Relaxed structures from a DFT study of atomic Cl adsorbed on Si-terminated NbSi2(10-12)

They can include metastable forms and reference structures, such as a clean host or a free molecule. Learned potentials proposed many of the starting structures, and made any amorphous part.

A slab (ClNb27Si60), relaxed in rev-vdW-DF2 with the first 45 atoms held:
88
Lattice="14.3393 0 0 -4.658 10.7008 0 0 0 22.5" pbc="T T F"
Si 10.837 1.617 6
Si 6.56 2.243 6.037
Si -0.275 5.184 6
Si 9.787 5.81 6.037
Si 2.952 8.751 6
Si -1.325 9.377 6.037
Si 13.782 0.504 6.487
Si 2.67 4.071 6.487
Si 5.897 7.638 6.487
Nb 8.364 0.541 6.881
Si 4.105 1.081 6.863
Nb 11.592 4.108 6.881
Si 7.332 4.648 6.863
Nb 0.479 7.674 6.881
Si 10.559 8.215 6.863
Nb 0.284 2.986 7.313
Nb 3.511 6.553 7.313
Nb 6.738 10.12 7.313
Nb 1.702 0.082 7.744
Nb 4.929 3.648 7.744
Nb 8.156 7.215 7.744
Si 9.119 3.031 7.763
Si -1.993 6.598 7.763
Si 1.234 10.165 7.763
Si 12.238 1.901 8.138
Si 1.126 5.468 8.138
Si 4.353 9.035 8.138
Si 6.803 2.023 8.588
Si 2.526 2.649 8.626
Si 10.03 5.59 8.588
Si 5.753 6.216 8.626
Si -1.082 9.157 8.588
Si 8.981 9.783 8.626
Si 9.748 0.911 9.076
Si -1.364 4.478 9.076
Si 1.863 8.045 9.076
Nb 4.331 0.947 9.47
Si 0.071 1.487 9.451
Nb 7.558 4.514 9.47
Si 3.298 5.054 9.451
Nb 10.785 8.081 9.47
Si 6.525 8.621 9.451
Nb 10.589 3.393 9.901
Nb -0.523 6.96 9.901
Nb 2.704 10.526 9.901
Nb 12.007 0.495 10.309
Si 5.102 3.435 10.325
Nb 0.898 4.064 10.302
Si 8.313 6.995 10.318
Nb 4.12 7.629 10.306
Si -2.799 10.558 10.334
Si 8.227 2.301 10.71
Si 11.449 5.87 10.707
Si 0.338 9.436 10.705
Si 12.831 3.077 11.184
Si 1.715 6.639 11.171
Si 9.181 9.563 11.236
Si 4.954 10.21 11.182
Si 2.697 2.413 11.276
Si 5.957 6.001 11.25
Si 8.943 4.903 11.705
Si -2.174 8.471 11.701
Si 5.7 1.298 11.753
Nb 0.292 1.387 12.031
Nb 3.521 4.978 12.02
Nb 6.767 8.518 12.033
Si 10.472 1.9 12.214
Si -0.66 5.47 12.216
Si 2.608 9.014 12.177
Nb 3.36 0.19 12.443
Nb 6.614 3.773 12.405
Nb 9.815 7.345 12.399
Si 12.274 0.228 12.949
Nb 7.974 0.885 12.87
Si 1.118 3.809 12.933
Nb 11.195 4.46 12.866
Si 4.396 7.365 12.948
Nb 0.082 8.014 12.859
Si 4.269 2.78 13.124
Si 7.423 6.207 13.209
Si -3.728 9.774 13.209
Si 12.794 2.595 13.581
Si 8.932 3.296 13.594
Si 1.713 6.184 13.577
Si -2.193 6.875 13.603
Si 4.938 9.735 13.581
Si 1.123 10.314 13.596
Cl 3.464 1.552 14.763

A slab (ClNb27Si60), relaxed in rev-vdW-DF2 with the first 45 atoms held:
88
Lattice="14.3393 0 0 -4.658 10.7008 0 0 0 22.5" pbc="T T F"
Si 10.837 1.617 6
Si 6.56 2.243 6.037
Si -0.275 5.184 6
Si 9.787 5.81 6.037
Si 2.952 8.751 6
Si -1.325 9.377 6.037
Si 13.782 0.504 6.487
Si 2.67 4.071 6.487
Si 5.897 7.638 6.487
Nb 8.364 0.541 6.881
Si 4.105 1.081 6.863
Nb 11.592 4.108 6.881
Si 7.332 4.648 6.863
Nb 0.479 7.674 6.881
Si 10.559 8.215 6.863
Nb 0.284 2.986 7.313
Nb 3.511 6.553 7.313
Nb 6.738 10.12 7.313
Nb 1.702 0.082 7.744
Nb 4.929 3.648 7.744
Nb 8.156 7.215 7.744
Si 9.119 3.031 7.763
Si -1.993 6.598 7.763
Si 1.234 10.165 7.763
Si 12.238 1.901 8.138
Si 1.126 5.468 8.138
Si 4.353 9.035 8.138
Si 6.803 2.023 8.588
Si 2.526 2.649 8.626
Si 10.03 5.59 8.588
Si 5.753 6.216 8.626
Si -1.082 9.157 8.588
Si 8.981 9.783 8.626
Si 9.748 0.911 9.076
Si -1.364 4.478 9.076
Si 1.863 8.045 9.076
Nb 4.331 0.947 9.47
Si 0.071 1.487 9.451
Nb 7.558 4.514 9.47
Si 3.298 5.054 9.451
Nb 10.785 8.081 9.47
Si 6.525 8.621 9.451
Nb 10.589 3.393 9.901
Nb -0.523 6.96 9.901
Nb 2.704 10.526 9.901
Nb 12.007 0.495 10.316
Si 5.078 3.419 10.318
Nb 0.892 4.059 10.307
Si 8.31 6.995 10.316
Nb 4.118 7.625 10.31
Si -2.799 10.56 10.317
Si 8.223 2.292 10.712
Si 11.443 5.88 10.719
Si 0.332 9.439 10.711
Si 12.836 3.062 11.158
Si 5.957 6.001 11.231
Si 1.724 6.627 11.177
Si 4.953 10.196 11.191
Si 2.726 2.429 11.253
Si 9.177 9.57 11.258
Si 5.699 1.324 11.713
Si 8.945 4.903 11.713
Si -2.177 8.463 11.696
Nb 0.314 1.38 12.03
Nb 3.539 4.943 12.035
Nb 6.766 8.513 12.033
Si 10.471 1.9 12.216
Si -0.669 5.463 12.191
Si 2.57 9.014 12.212
Nb 3.348 0.202 12.406
Nb 6.553 3.785 12.41
Nb 9.802 7.345 12.398
Nb 7.951 0.834 12.849
Si 1.155 3.801 12.938
Nb 11.204 4.451 12.893
Nb 0.071 8.003 12.856
Si 12.272 0.219 12.96
Si 4.399 7.325 12.952
Si 4.198 2.634 13.208
Si 7.373 6.226 13.212
Si -3.676 9.766 13.201
Si 12.882 2.626 13.54
Si 8.806 3.176 13.525
Si 1.707 6.173 13.575
Si -2.207 6.901 13.602
Si 4.877 9.665 13.581
Si 1.02 10.413 13.597
Cl 9.912 4.134 15.163

A slab (ClNb27Si60), relaxed in rev-vdW-DF2 with the first 45 atoms held:
88
Lattice="14.3393 0 0 -4.658 10.7008 0 0 0 22.5" pbc="T T F"
Si 10.837 1.617 6
Si 6.56 2.243 6.037
Si -0.275 5.184 6
Si 9.787 5.81 6.037
Si 2.952 8.751 6
Si -1.325 9.377 6.037
Si 13.782 0.504 6.487
Si 2.67 4.071 6.487
Si 5.897 7.638 6.487
Nb 8.364 0.541 6.881
Si 4.105 1.081 6.863
Nb 11.592 4.108 6.881
Si 7.332 4.648 6.863
Nb 0.479 7.674 6.881
Si 10.559 8.215 6.863
Nb 0.284 2.986 7.313
Nb 3.511 6.553 7.313
Nb 6.738 10.12 7.313
Nb 1.702 0.082 7.744
Nb 4.929 3.648 7.744
Nb 8.156 7.215 7.744
Si 9.119 3.031 7.763
Si -1.993 6.598 7.763
Si 1.234 10.165 7.763
Si 12.238 1.901 8.138
Si 1.126 5.468 8.138
Si 4.353 9.035 8.138
Si 6.803 2.023 8.588
Si 2.526 2.649 8.626
Si 10.03 5.59 8.588
Si 5.753 6.216 8.626
Si -1.082 9.157 8.588
Si 8.981 9.783 8.626
Si 9.748 0.911 9.076
Si -1.364 4.478 9.076
Si 1.863 8.045 9.076
Nb 4.331 0.947 9.47
Si 0.071 1.487 9.451
Nb 7.558 4.514 9.47
Si 3.298 5.054 9.451
Nb 10.785 8.081 9.47
Si 6.525 8.621 9.451
Nb 10.589 3.393 9.901
Nb -0.523 6.96 9.901
Nb 2.704 10.526 9.901
Nb 12.006 0.489 10.312
Si 5.08 3.418 10.322
Nb 0.891 4.059 10.312
Si 8.336 7.005 10.34
Nb 4.118 7.632 10.303
Si -2.802 10.565 10.323
Si 8.217 2.307 10.713
Si 11.446 5.862 10.746
Si 0.33 9.443 10.7
Si 12.839 3.059 11.18
Si 5.929 5.984 11.196
Si 1.728 6.63 11.166
Si 4.949 10.2 11.179
Si 2.727 2.431 11.257
Si 9.196 9.548 11.256
Si 5.696 1.327 11.713
Si 8.924 4.892 11.661
Si -2.184 8.467 11.704
Nb 0.309 1.379 12.044
Nb 3.535 4.947 12.037
Nb 6.753 8.518 12.033
Si 10.504 1.868 12.204
Si -0.629 5.443 12.189
Si 2.577 9.029 12.204
Nb 3.352 0.202 12.412
Nb 6.574 3.775 12.409
Nb 9.81 7.307 12.514
Nb 0.11 8.036 12.847
Nb 7.953 0.854 12.858
Si 1.168 3.809 12.949
Nb 11.15 4.503 12.933
Si 4.386 7.353 12.933
Si 12.304 0.214 12.956
Si 4.197 2.635 13.217
Si 7.316 6.227 13.169
Si -3.693 9.78 13.23
Si 8.894 3.181 13.499
Si 12.815 2.642 13.585
Si 1.758 6.219 13.567
Si -2.054 6.886 13.579
Si 4.909 9.715 13.577
Si 1.033 10.434 13.61
Cl 9.77 5.878 14.738
